Relaxed surfaces of CdSn2As2 (R-3m)

Miller indices refer to the conventional cell with roughly a = 4.1 Å, c = 26.2 Å. A slab's termination, or an adsorbate's site, needn't be the most stable one. Unless it was free, the lattice is the bulk crystal's, which may come from another functional.

A (01-15) slab (6 As, 3 Cd and 6 Sn atoms), relaxed in RPBE:
15
Lattice="4.1333 0 0 2.0666 10.7482 0 0 0 20.6724" pbc="T T F"
Sn 4.132 9.567 7.297
As 4.137 4.897 7.401
Cd 2.067 2.673 7.515
As 4.134 0.748 7.611
Sn 2.073 6.78 7.579
Sn 4.131 4.806 10.141
As 4.136 9.29 10.055
Cd 4.133 0.814 10.336
Sn 2.069 7.571 10.532
As 2.064 3.086 10.618
As 4.132 0.881 13.061
Sn 4.127 5.596 13.094
Cd 4.133 9.703 13.158
As 2.063 7.479 13.271
Sn 2.068 2.809 13.376

A (01-15) slab with H added as an adsorbate (12 As, 6 Cd, 1 H and 12 Sn atoms), relaxed in RPBE with the first 18 atoms held:
31
Lattice="8.2665 0 0 2.0666 10.7482 0 0 0 20.6724" pbc="T T F"
Sn 4.132 9.567 6.047
Sn 8.265 9.567 6.047
As 4.137 4.897 6.151
As 8.271 4.897 6.151
Cd 2.067 2.673 6.265
Cd 6.2 2.673 6.265
Sn 2.073 6.78 6.329
Sn 6.206 6.78 6.329
As 4.134 0.748 6.361
As 8.267 0.748 6.361
As 4.136 9.29 8.805
As 8.269 9.29 8.805
Sn 4.131 4.806 8.891
Sn 8.265 4.806 8.891
Cd 4.133 0.814 9.086
Cd 8.267 0.814 9.086
As 2.064 3.086 9.368
As 6.197 3.086 9.368
Sn 2.092 7.543 9.284
Sn 6.173 7.544 9.284
As 4.133 0.869 11.812
As 8.257 0.899 11.819
Sn 8.253 5.61 11.843
Cd 4.111 9.723 11.861
Cd 8.277 9.68 11.945
As 2.039 7.486 12.007
As 6.223 7.499 12.006
Sn 2.103 2.831 12.103
Sn 6.161 2.841 12.105
Sn 4.135 5.644 12.471
H 4.135 5.861 14.24

A (01-15) slab with H added as an adsorbate (12 As, 6 Cd, 1 H and 12 Sn atoms), relaxed in RPBE with the first 18 atoms held:
31
Lattice="8.2665 0 0 2.0666 10.7482 0 0 0 20.6724" pbc="T T F"
Sn 4.132 9.567 6.047
Sn 8.265 9.567 6.047
As 4.137 4.897 6.151
As 8.271 4.897 6.151
Cd 2.067 2.673 6.265
Cd 6.2 2.673 6.265
Sn 2.073 6.78 6.329
Sn 6.206 6.78 6.329
As 4.134 0.748 6.361
As 8.267 0.748 6.361
As 4.136 9.29 8.805
As 8.269 9.29 8.805
Sn 4.131 4.806 8.891
Sn 8.265 4.806 8.891
Cd 4.133 0.814 9.086
Cd 8.267 0.814 9.086
As 2.064 3.086 9.368
As 6.197 3.086 9.368
Sn 2.069 7.577 9.299
Sn 6.202 7.574 9.275
As 8.259 0.934 11.817
Sn 4.128 5.633 11.848
Sn 8.281 5.67 11.849
Cd 8.257 9.746 11.873
Cd 4.14 9.753 11.885
As 2.085 7.529 12.036
As 6.179 7.537 12.017
Sn 1.977 2.938 12.14
Sn 6.278 2.952 12.141
As 4.141 1.011 12.294
H 4.142 0.839 13.825

A (01-15) slab with OH added as an adsorbate (12 As, 6 Cd, 1 H, 1 O and 12 Sn atoms), relaxed in RPBE with the first 18 atoms held:
32
Lattice="8.2665 0 0 2.0666 10.7482 0 0 0 20.6724" pbc="T T F"
Sn 4.132 9.567 6.047
Sn 8.265 9.567 6.047
As 4.137 4.897 6.151
As 8.271 4.897 6.151
Cd 2.067 2.673 6.265
Cd 6.2 2.673 6.265
Sn 2.073 6.78 6.329
Sn 6.206 6.78 6.329
As 4.134 0.748 6.361
As 8.267 0.748 6.361
As 4.136 9.29 8.805
As 8.269 9.29 8.805
Sn 4.131 4.806 8.891
Sn 8.265 4.806 8.891
Cd 4.133 0.814 9.086
Cd 8.267 0.814 9.086
As 2.064 3.086 9.368
As 6.197 3.086 9.368
Sn 2.092 7.543 9.295
Sn 6.174 7.546 9.296
As 4.127 0.862 11.81
As 8.259 0.859 11.816
Sn 8.241 5.601 11.86
Cd 8.262 9.64 11.924
Cd 4.125 9.685 11.856
As 2.017 7.495 12.026
As 6.229 7.52 12.026
Sn 2.079 2.792 12.108
Sn 6.186 2.798 12.111
Sn 4.122 5.607 12.478
O 4.132 5.58 14.528
H 4.065 6.467 14.919

A (01-15) slab with OH added as an adsorbate (12 As, 6 Cd, 1 H, 1 O and 12 Sn atoms), relaxed in RPBE with the first 18 atoms held:
32
Lattice="8.2665 0 0 2.0666 10.7482 0 0 0 20.6724" pbc="T T F"
Sn 4.132 9.567 6.047
Sn 8.265 9.567 6.047
As 4.137 4.897 6.151
As 8.271 4.897 6.151
Cd 2.067 2.673 6.265
Cd 6.2 2.673 6.265
Sn 2.073 6.78 6.329
Sn 6.206 6.78 6.329
As 4.134 0.748 6.361
As 8.267 0.748 6.361
As 4.136 9.29 8.805
As 8.269 9.29 8.805
Sn 4.131 4.806 8.891
Sn 8.265 4.806 8.891
Cd 4.133 0.814 9.086
Cd 8.267 0.814 9.086
As 2.064 3.086 9.368
As 6.197 3.086 9.368
Sn 2.112 7.562 9.275
Sn 6.151 7.551 9.284
As 4.17 0.859 11.806
As 8.255 0.99 11.791
Sn 8.267 5.547 11.848
Cd 8.197 9.657 11.888
As 6.336 7.46 11.994
As 1.839 7.576 11.985
Sn 2.028 2.888 12.109
Sn 6.204 2.841 12.18
Cd 4.102 10.186 12.683
Sn 4.051 6.643 13.432
O 4.038 8.663 14.374
H 4.824 8.759 14.94

A (01-15) slab with OH added as an adsorbate (12 As, 6 Cd, 1 H, 1 O and 12 Sn atoms), relaxed in RPBE with the first 18 atoms held:
32
Lattice="8.2665 0 0 2.0666 10.7482 0 0 0 20.6724" pbc="T T F"
Sn 4.132 9.567 6.047
Sn 8.265 9.567 6.047
As 4.137 4.897 6.151
As 8.271 4.897 6.151
Cd 2.067 2.673 6.265
Cd 6.2 2.673 6.265
Sn 2.073 6.78 6.329
Sn 6.206 6.78 6.329
As 4.134 0.748 6.361
As 8.267 0.748 6.361
As 4.136 9.29 8.805
As 8.269 9.29 8.805
Sn 4.131 4.806 8.891
Sn 8.265 4.806 8.891
Cd 4.133 0.814 9.086
Cd 8.267 0.814 9.086
As 2.064 3.086 9.368
As 6.197 3.086 9.368
Sn 2.063 7.596 9.281
Sn 6.201 7.593 9.284
As 4.153 1.094 11.774
As 8.252 1.1 11.773
Sn 8.275 5.44 11.877
Sn 4.125 5.451 11.868
As 2.064 7.211 11.995
As 6.202 7.198 11.997
Sn 2.076 2.815 12.152
Sn 6.199 2.841 12.181
Cd 2.439 9.621 13.034
Cd 5.839 9.61 13.029
O 4.14 9.483 14.507
H 4.145 10.306 15.024

A (01-15) slab (12 As, 6 Cd and 12 Sn atoms), relaxed in RPBE with the first 18 atoms held:
30
Lattice="8.2665 0 0 2.0666 10.7482 0 0 0 20.6724" pbc="T T F"
Sn 4.132 9.567 6.047
Sn 8.265 9.567 6.047
As 4.137 4.897 6.151
As 8.271 4.897 6.151
Cd 2.067 2.673 6.265
Cd 6.2 2.673 6.265
Sn 2.073 6.78 6.329
Sn 6.206 6.78 6.329
As 4.134 0.748 6.361
As 8.267 0.748 6.361
As 4.136 9.29 8.805
As 8.269 9.29 8.805
Sn 4.131 4.806 8.891
Sn 8.265 4.806 8.891
Cd 4.133 0.814 9.086
Cd 8.267 0.814 9.086
As 2.064 3.086 9.368
As 6.197 3.086 9.368
Sn 2.068 7.574 9.283
Sn 6.203 7.573 9.282
As 4.133 0.892 11.811
As 8.267 0.893 11.812
Sn 4.142 5.608 11.839
Sn 8.276 5.606 11.839
Cd 4.136 9.708 11.891
Cd 8.263 9.71 11.897
As 2.074 7.492 12.025
As 6.212 7.487 12.024
Sn 2.065 2.817 12.122
Sn 6.204 2.816 12.121

A (0001) slab (4 As, 2 Cd and 4 Sn atoms), relaxed in r2SCAN+rVV10:
10
Lattice="4.0352 0 0 -2.0176 3.4946 0 0 0 29.3232" pbc="T T F"
Sn 0 0 7.136
As 2.018 1.165 8.641
Cd 0 2.33 10.322
As 0 0 12.078
Sn 2.018 1.165 13.528
Sn 0 2.33 15.795
As 0 0 17.245
Cd 2.018 1.165 19.001
As 0 2.33 20.682
Sn 0 0 22.188

A (01-15) slab (10 As, 5 Cd and 10 Sn atoms), relaxed in r2SCAN+rVV10:
25
Lattice="4.0352 0 0 2.0176 10.3811 0 0 0 26.2454" pbc="T T F"
As 4.041 0.52 7.148
Cd 2.019 2.471 7.329
As 4.027 4.568 7.265
Sn 2.017 6.427 7.432
Sn 4.033 9.04 7.434
Cd 4.038 0.655 9.877
Sn 4.038 4.507 9.998
As 4.039 8.923 10.209
As 2.022 2.648 10.296
Sn 2.02 7.092 10.4
Sn 2.017 2.571 12.985
As 4.034 0.702 13.149
As 2.019 6.914 13.096
Cd 4.035 8.999 13.123
Sn 4.036 5.045 13.26
Sn 4.033 0.524 15.845
As 4.031 4.968 15.949
As 4.032 9.074 16.037
Sn 2.015 3.109 16.247
Cd 2.015 6.961 16.368
Sn 4.035 1.189 18.813
Sn 4.037 8.957 18.811
Cd 4.033 5.145 18.916
As 2.026 3.048 18.98
As 2.011 7.096 19.097

A (0 1 -1 11) slab (12 As, 6 Cd and 12 Sn atoms), relaxed in r2SCAN+rVV10:
30
Lattice="4.0352 0 0 2.0176 15.4282 0 0 0 26.7906" pbc="T T F"
Sn 4.035 3.021 7.294
As 2.018 4.798 7.885
Cd 4.035 6.588 8.588
Sn 4.035 15.413 9.095
As 2.018 8.543 9.229
As 4.035 1.729 9.766
Sn 4.035 10.261 10.009
Cd 2.018 3.786 10.386
Sn 2.018 12.565 11.103
As 4.035 5.71 11.388
As 4.035 14.343 11.654
Sn 2.018 7.516 11.754
Cd 4.035 0.865 12.413
Sn 4.035 9.776 12.977
As 2.018 2.872 13.166
As 2.018 11.487 13.625
Sn 4.035 4.583 13.814
Cd 4.035 13.494 14.377
Sn 2.018 6.843 15.037
As 4.035 0.017 15.136
As 4.035 8.649 15.403
Sn 2.018 1.794 15.688
Cd 2.018 10.573 16.405
Sn 4.035 4.098 16.781
As 4.035 12.63 17.025
As 2.018 5.816 17.561
Sn 2.018 14.375 17.696
Cd 4.035 7.771 18.203
As 2.018 9.561 18.905
Sn 4.035 11.338 19.497

A (01-18) slab (12 As, 6 Cd and 12 Sn atoms), relaxed in r2SCAN+rVV10:
30
Lattice="4.0352 0 0 0 12.6762 0 0 0 27.7344" pbc="T T F"
Sn 0 3.735 7.174
As 2.018 5.613 7.272
Cd 0 7.437 7.949
As 2.018 9.487 8.315
Sn 0 11.269 8.892
Sn 2.018 1.122 9.565
As 0 2.969 9.897
Cd 2.018 5.074 9.951
As 0 6.931 10.851
Sn 2.018 8.813 10.961
Sn 0 11.234 11.918
As 2.018 0.384 12.211
Cd 0 2.452 12.654
As 2.018 4.432 13.24
Sn 0 6.282 13.468
Sn 2.018 8.626 14.267
As 0 10.476 14.494
Cd 2.018 12.455 15.08
As 0 1.848 15.524
Sn 2.018 3.674 15.816
Sn 0 6.095 16.774
As 2.018 7.977 16.883
Cd 0 9.834 17.783
As 2.018 11.938 17.838
Sn 0 1.11 18.17
Sn 2.018 3.638 18.843
As 0 5.42 19.42
Cd 2.018 7.47 19.785
As 0 9.294 20.462
Sn 2.018 11.172 20.561

A (01-12) slab (10 As, 5 Cd and 10 Sn atoms), relaxed in r2SCAN+rVV10:
25
Lattice="4.0352 0 0 0 8.9035 0 0 0 30.7068" pbc="T T F"
Sn 0 1.864 7.366
As 2.018 0.116 7.989
Cd 0 7.081 8.742
As 2.018 5.206 9.29
Sn 0 3.479 9.944
Sn 2.018 0.945 10.55
As 0 8.192 11.381
Cd 2.018 6.153 11.842
As 0 4.151 12.602
Sn 2.018 2.514 13.443
Sn 0 0.011 13.972
As 2.018 7.155 14.627
Cd 0 5.246 15.353
As 2.018 3.337 16.079
Sn 0 1.577 16.735
Sn 2.018 7.978 17.263
As 0 6.341 18.105
Cd 2.018 4.339 18.865
As 0 2.3 19.325
Sn 2.018 0.643 20.157
Sn 0 7.013 20.763
As 2.018 5.286 21.416
Cd 0 3.411 21.965
As 2.018 1.472 22.718
Sn 0 8.628 23.341
